Relaxed point defects in NiGe64 (R-3m)

Each is one defect in a periodic cell, named by the atoms that it adds and removes. Nearby atoms may have rearranged, and its site needn't be the most stable one. Unless it was free, the lattice is the bulk crystal's, which may come from another functional.

One interstitial C atom (CGe64Ni), relaxed in r2SCAN with the lattice free:
66
Lattice="-8.1022 4.5823 6.6302 -8.0664 -4.6571 -6.5332 -0.0826 -9.3079 6.6302" pbc="T T T"
Ge -6.057 -3.5 -3.658
Ge -8.095 -6.991 -3.604
Ge -10.099 -3.519 -3.604
Ge -8.076 -4.666 -2.806
Ge -8.103 -11.705 -0.388
Ge -14.185 -1.169 -0.388
Ge -10.119 -8.178 -0.31
Ge -6.121 -8.197 -0.324
Ge -12.139 -4.679 -0.31
Ge -8.099 -4.679 -0.334
Ge -4.099 -4.709 -0.34
Ge -10.156 -1.208 -0.324
Ge -6.125 -1.2 -0.34
Ge -2.338 -1.353 -0.206
Ge -8.138 -9.39 0.523
Ge -6.109 -5.876 0.496
Ge -10.117 -5.844 0.498
Ge -12.198 -2.357 0.523
Ge -8.14 -2.357 0.496
Ge -4.267 -2.467 0.655
Ge -12.024 -9.32 2.949
Ge -4.159 -9.32 2.932
Ge -14.08 -5.758 2.949
Ge -2.02 -5.817 2.901
Ge -10.148 1.054 2.932
Ge -6.045 1.155 2.901
Ge -8.119 -9.345 2.993
Ge -10.101 -5.835 2.968
Ge -6.076 -5.849 2.968
Ge -12.15 -2.364 2.993
Ge -8.1 -2.342 2.968
Ge -4.109 -2.376 3.067
Ge -10.102 -10.508 3.842
Ge -6.134 -10.495 3.814
Ge -12.117 -6.999 3.787
Ge -8.101 -7.015 3.795
Ge -4.038 -7.003 3.757
Ge -14.148 -3.499 3.842
Ge -10.123 -3.513 3.795
Ge -6.116 -3.534 3.822
Ge -2.038 -3.51 3.767
Ge -12.153 -0.069 3.814
Ge -8.081 0 3.757
Ge -4.056 -0.015 3.767
Ge -4.08 -7.016 6.225
Ge -8.113 -0.03 6.225
Ge -12.16 -7.024 6.258
Ge -8.133 -7.033 6.264
Ge -10.155 -3.532 6.264
Ge -6.118 -3.535 6.256
Ge -8.132 -4.698 7.039
Ge -4.069 -4.682 7.03
Ge -6.087 -1.188 7.03
Ge -14.17 -8.184 7.131
Ge -10.166 -8.186 7.097
Ge -6.108 -8.176 7.07
Ge -2.137 -8.236 7.107
Ge -12.17 -4.716 7.097
Ge -10.132 -1.207 7.07
Ge -8.199 2.262 7.107
Ge -7.756 -4.481 9.432
Ge -5.906 -5.829 10.321
Ge -7.998 -2.205 10.321
Ge -10.521 -6.078 10.618
C -8.874 -5.127 10.795
Ni -8.49 -4.905 12.551
